Relaxed structures from a DFT study of In on Si's site at the perfect screw dislocation in Si (Fd-3m)

They can include metastable forms and reference structures, such as a clean host or a free molecule. Learned potentials proposed many of the starting structures, and made any amorphous part.

The defect in the dipole's cell (InSi575, charge -1), relaxed in r2SCAN:
576
Lattice="20.3435 -18.8596 1.9249 19.8426 18.8596 -1.9245 0 0 15.3992" pbc="T T T"
Si 28.887 9.813 -0.956
Si 13.287 8.966 -0.688
Si 26.654 9.072 -0.733
Si 13.279 6.611 -0.624
Si 15.505 9.772 -0.551
Si 24.413 13.006 -0.573
Si 17.763 5.876 -0.459
Si 24.438 5.926 -0.53
Si 19.973 9.039 -0.491
Si 22.194 9.844 -0.534
Si 15.505 12.129 -0.518
Si 22.189 12.202 -0.483
Si 19.981 6.683 -0.449
Si 17.723 12.932 -0.443
Si 17.791 3.522 -0.319
Si 17.702 15.286 -0.312
Si 19.913 16.101 -0.29
Si 13.569 -0.452 0.049
Si 15.733 0.368 -0.028
Si 39.062 0.384 0.011
Si 19.852 18.452 -0.044
Si 5.596 0.441 0.081
Si 28.79 0.541 0.287
Si 24.665 -3.48 0.397
Si 13.504 -2.812 0.359
Si 5.485 2.786 0.358
Si 34.524 3.469 0.389
Si 26.879 -2.676 0.54
Si 32.306 2.647 0.512
Si 11.319 -3.703 0.643
Si 7.717 3.511 0.608
Si 11.307 -6.022 0.718
Si 7.71 5.886 0.704
Si 29.146 -6.669 0.84
Si 30.015 6.67 0.846
Si 30.02 9.029 0.919
Si 9.055 -6.687 1.043
Si 9.93 9.018 0.972
Si 9.925 6.654 1.051
Si 31.36 -5.9 1.186
Si 27.751 3.685 1.246
Si 27.764 6.004 1.172
Si 12.164 9.762 1.192
Si 25.545 9.846 1.24
Si 31.353 -3.526 1.282
Si 14.409 5.846 1.347
Si 25.546 12.21 1.301
Si 6.763 -2.665 1.379
Si 12.203 2.679 1.35
Si 16.632 6.645 1.44
Si 23.323 6.706 1.405
Si 16.626 9.001 1.391
Si 23.317 9.063 1.373
Si 18.846 9.805 1.433
Si 14.381 12.913 1.394
Si 4.546 -3.491 1.501
Si 33.585 -2.802 1.531
Si 25.566 2.795 1.53
Si 14.423 3.489 1.493
Si 21.104 5.902 1.483
Si 18.839 12.16 1.477
Si 21.056 12.965 1.466
Si 10.285 -0.549 1.602
Si 18.915 2.735 1.639
Si 21.126 3.546 1.616
Si 21.029 15.319 1.606
Si 33.475 -0.458 1.808
Si 25.499 0.436 1.84
Si 23.334 -0.382 1.919
Si 2.204 0.397 1.916
Si 12.404 0.355 1.883
Si 18.988 0.385 1.904
Si 35.7 0.36 1.909
Si 16.779 -0.429 1.954
Si 6.676 -0.34 2.028
Si 19.16 -16.125 2.179
Si 21.383 -15.333 2.225
Si 21.277 -3.547 2.21
Si 16.831 -2.781 2.186
Si 21.352 -12.992 2.336
Si 21.303 -5.903 2.346
Si 14.619 -3.589 2.291
Si 23.488 -2.724 2.255
Si 35.658 2.704 2.263
Si 4.362 3.574 2.287
Si 16.886 -12.216 2.369
Si 23.56 -12.142 2.404
Si 19.068 -6.682 2.369
Si 14.632 -5.945 2.421
Si 14.663 -13.024 2.463
Si 16.838 -9.853 2.457
Si 23.617 -9.778 2.454
Si 19.013 -9.01 2.504
Si 25.797 -6.624 2.515
Si 10.154 -2.774 2.51
Si 12.412 -9.092 2.622
Si 25.824 -8.983 2.603
Si 12.417 -6.743 2.63
Si 28.046 -3.491 2.585
Si 31.151 3.48 2.556
Si 28.032 -5.86 2.705
Si 8.812 2.868 2.655
Si 31.151 5.845 2.696
Si 28.803 0.561 2.809
Si 8.71 0.562 2.931
Si 28.89 9.827 2.9
Si 7.934 -5.869 3.035
Si 11.058 5.851 3.044
Si 32.51 -6.747 3.11
Si 28.905 2.866 3.086
Si 26.66 9.072 3.145
Si 7.947 -3.499 3.154
Si 30.252 -2.769 3.23
Si 11.06 3.484 3.183
Si 13.283 6.637 3.231
Si 26.661 6.715 3.158
Si 13.279 8.999 3.168
Si 24.438 5.932 3.329
Si 15.506 9.781 3.299
Si 22.191 9.836 3.312
Si 15.498 12.138 3.331
Si 24.41 12.992 3.265
Si 34.713 -3.591 3.449
Si 17.757 5.868 3.388
Si 19.976 6.676 3.397
Si 19.97 9.032 3.355
Si 22.187 12.193 3.363
Si 17.717 12.941 3.408
Si 3.398 -2.728 3.487
Si 15.562 2.7 3.475
Si 17.779 3.512 3.526
Si 24.454 3.578 3.455
Si 17.694 15.297 3.541
Si 36.926 -2.785 3.552
Si 22.244 2.768 3.563
Si 19.906 16.107 3.564
Si 26.769 -0.341 3.711
Si 3.246 -0.392 3.828
Si 36.876 -0.431 3.783
Si 15.604 0.359 3.83
Si 22.29 0.419 3.831
Si 39.083 0.385 3.834
Si 19.832 18.457 3.829
Si 13.379 -0.459 3.931
Si 20.101 -0.401 3.859
Si 5.407 0.435 3.901
Si 32.5 0.357 3.857
Si 22.504 -16.121 4.114
Si 18.033 -15.344 4.136
Si 17.941 -3.545 4.14
Si 20.161 -2.752 4.104
Si 30.381 -0.547 4.138
Si 24.636 -3.488 4.242
Si 13.489 -2.803 4.208
Si 5.473 2.795 4.211
Si 18.008 -12.986 4.273
Si 24.684 -12.928 4.33
Si 20.227 -12.174 4.256
Si 20.206 -9.812 4.336
Si 22.44 -9.018 4.342
Si 15.752 -6.725 4.336
Si 22.437 -6.659 4.298
Si 17.963 -5.89 4.27
Si 34.52 3.489 4.25
Si 13.537 -12.242 4.435
Si 15.718 -9.086 4.381
Si 24.66 -5.851 4.394
Si 26.855 -2.666 4.361
Si 32.299 2.681 4.389
Si 26.91 -12.149 4.508
Si 13.511 -9.888 4.518
Si 26.941 -9.793 4.534
Si 11.258 -3.527 4.458
Si 7.659 3.685 4.496
Si 11.265 -5.902 4.554
Si 7.67 6.004 4.57
Si 29.152 -6.684 4.696
Si 30.016 6.651 4.688
Si 29.161 -9.043 4.778
Si 9.943 9.025 4.83
Si 30.005 9.015 4.771
Si 9.049 -6.669 4.902
Si 9.923 6.667 4.897
Si 31.403 -6.02 5.021
Si 27.802 5.883 5.035
Si 31.415 -3.701 5.096
Si 27.81 3.508 5.132
Si 12.168 9.778 5.074
Si 25.527 9.87 5.088
Si 6.773 -2.698 5.199
Si 12.213 2.65 5.227
Si 14.409 5.835 5.193
Si 16.63 9 5.237
Si 23.31 9.065 5.224
Si 25.53 12.222 5.156
Si 4.555 -3.513 5.339
Si 14.432 3.473 5.345
Si 21.096 5.907 5.332
Si 16.632 6.641 5.29
Si 23.313 6.709 5.257
Si 18.851 9.805 5.28
Si 18.844 12.162 5.321
Si 14.384 12.915 5.254
Si 21.064 12.97 5.312
Si 33.599 -2.811 5.38
Si 25.578 2.785 5.381
Si 21.041 15.326 5.45
Si 8.691 0.532 5.451
Si 18.906 2.738 5.485
Si 21.117 3.552 5.463
Si 33.665 -0.452 5.69
Si 6.573 -0.374 5.732
Si 18.967 0.387 5.731
Si 25.688 0.441 5.658
Si 16.773 -0.421 5.764
Si 23.462 -0.374 5.759
Si 2.197 0.413 5.806
Si 35.83 0.363 5.767
Si 12.3 0.325 5.877
Si 19.167 -16.124 6.023
Si 21.38 -15.316 6.047
Si 16.816 -2.766 6.035
Si 14.611 -3.591 6.137
Si 21.287 -3.531 6.063
Si 23.504 -2.717 6.114
Si 35.678 2.703 6.106
Si 4.357 3.576 6.141
Si 21.35 -12.957 6.173
Si 16.884 -12.21 6.224
Si 19.088 -6.692 6.191
Si 21.311 -5.888 6.2
Si 14.662 -13.013 6.323
Si 23.571 -12.153 6.255
Si 16.875 -9.852 6.275
Si 23.563 -9.795 6.284
Si 19.103 -9.052 6.252
Si 14.628 -5.946 6.262
Si 25.794 -9.017 6.42
Si 12.404 -6.731 6.434
Si 25.786 -6.653 6.358
Si 28.009 -3.501 6.406
Si 8.823 2.754 6.362
Si 31.123 3.481 6.434
Si 12.386 -9.09 6.454
Si 28.011 -5.868 6.546
Si 10.162 -2.883 6.504
Si 31.134 5.851 6.553
Si 30.361 -0.579 6.659
Si 28.874 9.814 6.744
Si 10.266 -0.577 6.781
Si 7.916 -5.863 6.894
Si 30.257 -2.885 6.935
Si 11.044 5.846 6.887
Si 32.506 -6.726 7.008
Si 7.915 -3.498 7.034
Si 11.03 3.478 7.006
Si 26.65 6.723 6.96
Si 13.295 8.966 7.011
Si 26.645 9.071 6.968
Si 28.915 2.756 7.078
Si 13.281 6.611 7.075
Si 15.511 9.772 7.148
Si 24.412 13.007 7.126
Si 17.763 5.878 7.24
Si 24.436 5.925 7.169
Si 19.973 9.04 7.208
Si 22.194 9.844 7.166
Si 15.506 12.13 7.18
Si 22.189 12.202 7.217
Si 34.71 -3.591 7.305
Si 3.418 -2.728 7.321
Si 15.577 2.717 7.334
Si 24.448 3.57 7.299
Si 19.981 6.684 7.251
Si 17.724 12.932 7.256
Si 36.92 -2.783 7.413
Si 22.236 2.766 7.403
Si 17.79 3.524 7.38
Si 17.703 15.286 7.386
Si 19.913 16.102 7.408
Si 32.395 0.323 7.562
Si 22.286 0.413 7.634
Si 3.376 -0.387 7.673
Si 13.568 -0.448 7.749
Si 20.079 -0.403 7.685
Si 26.664 -0.372 7.705
Si 36.874 -0.433 7.682
Si 15.728 0.38 7.672
Si 39.064 0.386 7.709
Si 19.852 18.453 7.654
Si 5.597 0.441 7.779
Si 22.488 -16.092 7.962
Si 18.045 -15.337 7.983
Si 17.938 -3.56 7.973
Si 20.152 -2.753 7.95
Si 28.783 0.532 7.986
Si 18.014 -12.982 8.123
Si 20.234 -12.179 8.111
Si 22.435 -6.664 8.149
Si 17.965 -5.918 8.107
Si 24.643 -3.506 8.096
Si 13.499 -2.808 8.06
Si 5.487 2.787 8.057
Si 34.527 3.471 8.089
Si 24.686 -12.927 8.195
Si 20.22 -9.821 8.156
Si 15.749 -9.084 8.216
Si 22.445 -9.021 8.2
Si 15.744 -6.724 8.184
Si 24.659 -5.865 8.242
Si 26.864 -2.697 8.238
Si 32.308 2.648 8.21
Si 13.524 -12.23 8.288
Si 13.518 -9.865 8.349
Si 11.315 -3.7 8.344
Si 7.719 3.509 8.306
Si 26.903 -12.128 8.405
Si 26.908 -9.777 8.396
Si 11.302 -6.019 8.418
Si 7.711 5.884 8.403
Si 29.145 -6.67 8.539
Si 30.012 6.668 8.546
Si 29.146 -9.035 8.618
Si 30.007 9.028 8.615
Si 9.05 -6.686 8.744
Si 9.927 6.653 8.749
Si 9.939 9.017 8.665
Si 31.36 -5.901 8.886
Si 27.749 3.683 8.946
Si 27.761 6.002 8.871
Si 12.171 9.761 8.888
Si 25.542 9.848 8.942
Si 31.352 -3.527 8.982
Si 14.409 5.849 9.049
Si 25.544 12.212 9.002
Si 6.763 -2.664 9.079
Si 12.203 2.68 9.051
Si 16.633 6.646 9.14
Si 23.323 6.707 9.106
Si 16.629 9.002 9.091
Si 23.316 9.064 9.074
Si 18.848 9.806 9.133
Si 14.382 12.911 9.093
Si 4.545 -3.489 9.201
Si 33.584 -2.803 9.231
Si 25.565 2.792 9.229
Si 14.423 3.492 9.195
Si 21.104 5.903 9.183
Si 18.839 12.161 9.176
Si 21.057 12.967 9.166
Si 10.284 -0.548 9.303
Si 18.915 2.737 9.339
Si 21.126 3.548 9.316
Si 21.029 15.321 9.305
Si 33.475 -0.459 9.508
Si 25.498 0.434 9.539
Si 16.776 -0.418 9.649
Si 23.334 -0.383 9.617
Si 2.205 0.399 9.596
Si 12.403 0.357 9.584
Si 18.987 0.387 9.604
Si 35.699 0.359 9.609
Si 6.675 -0.339 9.727
Si 19.159 -16.121 9.88
Si 21.371 -15.306 9.903
Si 21.276 -3.541 9.909
Si 16.823 -2.766 9.877
Si 21.344 -12.949 10.037
Si 19.084 -6.7 10.039
Si 14.616 -3.587 9.988
Si 23.487 -2.725 9.956
Si 35.658 2.703 9.964
Si 4.361 3.576 9.983
Si 16.883 -12.219 10.073
Si 23.564 -12.146 10.11
Si 16.872 -9.86 10.124
Si 23.563 -9.787 10.148
Si 19.1 -9.061 10.063
Si 14.628 -5.943 10.119
Si 21.304 -5.896 10.05
Si 14.658 -13.025 10.162
Si 25.79 -6.628 10.215
Si 10.153 -2.772 10.212
Si 12.393 -9.091 10.313
Si 25.788 -8.984 10.279
Si 12.413 -6.742 10.328
Si 28.04 -3.496 10.284
Si 31.152 3.479 10.255
Si 28.027 -5.864 10.403
Si 8.812 2.869 10.355
Si 31.152 5.844 10.394
Si 28.802 0.559 10.507
Si 8.709 0.563 10.631
Si 28.889 9.828 10.6
Si 7.932 -5.867 10.736
Si 11.059 5.851 10.744
Si 32.511 -6.748 10.808
Si 28.905 2.864 10.784
Si 26.66 9.072 10.845
Si 7.945 -3.498 10.855
Si 30.247 -2.773 10.928
Si 11.06 3.485 10.883
Si 13.283 6.638 10.932
Si 26.661 6.715 10.857
Si 13.28 8.999 10.868
Si 24.438 5.931 11.028
Si 15.506 9.781 11
Si 22.191 9.837 11.014
Si 15.498 12.137 11.031
Si 24.409 12.997 10.966
Si 34.713 -3.594 11.147
Si 17.757 5.869 11.088
Si 19.976 6.676 11.097
Si 19.971 9.033 11.056
Si 22.187 12.194 11.064
Si 17.717 12.94 11.108
Si 3.396 -2.721 11.184
Si 15.563 2.701 11.176
Si 17.78 3.513 11.226
Si 24.455 3.577 11.154
Si 17.694 15.296 11.241
Si 36.925 -2.789 11.251
Si 22.245 2.768 11.262
Si 19.905 16.107 11.264
Si 26.768 -0.342 11.411
Si 3.242 -0.382 11.521
Si 36.875 -0.437 11.481
Si 15.605 0.359 11.531
Si 22.29 0.418 11.53
Si 39.081 0.382 11.532
Si 19.832 18.457 11.529
Si 13.38 -0.458 11.631
Si 20.101 -0.402 11.558
Si 5.406 0.437 11.599
Si 32.498 0.354 11.556
Si 22.503 -16.119 11.787
Si 18.033 -15.345 11.839
Si 17.94 -3.545 11.809
Si 20.161 -2.753 11.805
Si 30.379 -0.55 11.836
Si 17.962 -5.888 11.942
Si 24.635 -3.488 11.943
Si 13.489 -2.803 11.908
Si 5.471 2.796 11.91
Si 18.008 -12.987 11.977
Si 24.684 -12.927 12.04
Si 20.227 -12.176 11.975
Si 20.206 -9.812 11.981
Si 15.753 -6.727 12.029
Si 22.437 -6.659 12.001
Si 34.52 3.486 11.951
Si 13.537 -12.244 12.134
Si 15.72 -9.088 12.051
Si 22.439 -9.019 12.06
Si 24.66 -5.851 12.096
Si 26.855 -2.666 12.061
Si 32.299 2.68 12.088
Si 26.911 -12.149 12.205
Si 13.511 -9.889 12.187
Si 26.94 -9.793 12.206
Si 11.258 -3.526 12.158
Si 7.656 3.687 12.194
Si 11.265 -5.902 12.254
Si 7.669 6.006 12.269
Si 29.15 -6.685 12.393
Si 30.02 6.651 12.387
Si 29.16 -9.043 12.458
Si 9.935 9.027 12.523
Si 30.017 9.015 12.464
Si 9.049 -6.668 12.601
Si 9.922 6.668 12.596
Si 31.401 -6.024 12.719
Si 27.805 5.884 12.734
Si 31.41 -3.706 12.793
Si 27.812 3.509 12.831
Si 12.162 9.778 12.77
Si 25.53 9.87 12.788
Si 6.772 -2.696 12.899
Si 12.213 2.65 12.928
Si 14.408 5.834 12.895
Si 16.628 9 12.939
Si 23.312 9.065 12.925
Si 25.531 12.224 12.855
Si 4.552 -3.506 13.038
Si 14.432 3.472 13.047
Si 21.096 5.906 13.032
Si 16.631 6.641 12.99
Si 23.314 6.708 12.957
Si 18.849 9.805 12.981
Si 18.843 12.162 13.022
Si 14.383 12.912 12.954
Si 21.063 12.97 13.013
Si 33.594 -2.821 13.077
Si 25.58 2.787 13.08
Si 8.69 0.533 13.152
Si 18.906 2.736 13.185
Si 21.117 3.551 13.163
Si 21.04 15.327 13.15
Si 33.657 -0.466 13.388
Si 6.571 -0.372 13.432
Si 18.967 0.384 13.431
Si 25.689 0.444 13.356
Si 16.777 -0.433 13.46
Si 23.464 -0.372 13.458
Si 35.819 0.341 13.466
Si 2.198 0.412 13.507
Si 12.3 0.325 13.577
Si 19.165 -16.13 13.725
Si 21.391 -15.347 13.724
Si 16.825 -2.783 13.727
Si 19.022 -8.991 13.809
Si 14.614 -3.595 13.834
Si 21.29 -3.536 13.764
Si 23.506 -2.713 13.815
Si 35.659 2.674 13.806
Si 4.356 3.575 13.84
Si 21.361 -13.006 13.867
Si 16.891 -12.207 13.928
Si 16.851 -9.844 13.944
Si 19.073 -6.664 13.86
Si 21.311 -5.892 13.905
Si 14.668 -13.013 14.023
Si 23.566 -12.149 13.962
Si 23.608 -9.787 13.985
Si 14.631 -5.95 13.96
Si 12.403 -9.091 14.144
Si 25.824 -9.018 14.099
Si 12.408 -6.733 14.131
Si 25.789 -6.652 14.059
Si 28.011 -3.498 14.107
Si 8.82 2.756 14.061
Si 31.127 3.484 14.133
Si 28.012 -5.866 14.244
Si 10.164 -2.883 14.204
Si 31.14 5.853 14.253
Si 30.36 -0.578 14.357
Si 10.266 -0.577 14.48
Si 7.917 -5.863 14.594
Si 30.258 -2.884 14.633
Si 11.042 5.847 14.586
Si 32.504 -6.727 14.707
Si 7.916 -3.498 14.733
Si 11.028 3.479 14.705
Si 26.653 6.723 14.659
Si 28.921 2.762 14.777
Si 34.709 -3.594 15.004
Si 3.416 -2.724 15.025
Si 15.579 2.708 15.034
Si 24.45 3.571 14.999
Si 36.919 -2.786 15.114
Si 22.237 2.765 15.103
Si 32.394 0.322 15.26
Si 22.287 0.413 15.334
Si 3.373 -0.382 15.38
Si 20.08 -0.406 15.384
Si 26.673 -0.358 15.404
Si 36.873 -0.438 15.382
Si 22.488 -16.096 15.663
Si 18.016 -15.368 15.683
Si 17.941 -3.57 15.674
Si 20.153 -2.757 15.65
Si 18.003 -13.029 15.821
Si 20.233 -12.342 15.8
Si 17.968 -5.927 15.807
Si 24.688 -12.928 15.895
In 20.229 -9.824 15.855
Si 15.758 -9.083 15.914
Si 22.6 -8.963 15.912
Si 15.746 -6.725 15.883
Si 22.476 -6.637 15.851
Si 24.68 -5.827 15.942
Si 13.53 -12.229 15.987
Si 13.529 -9.863 16.047
Si 26.904 -12.126 16.105
Si 26.913 -9.775 16.096
Si 29.148 -9.034 16.317
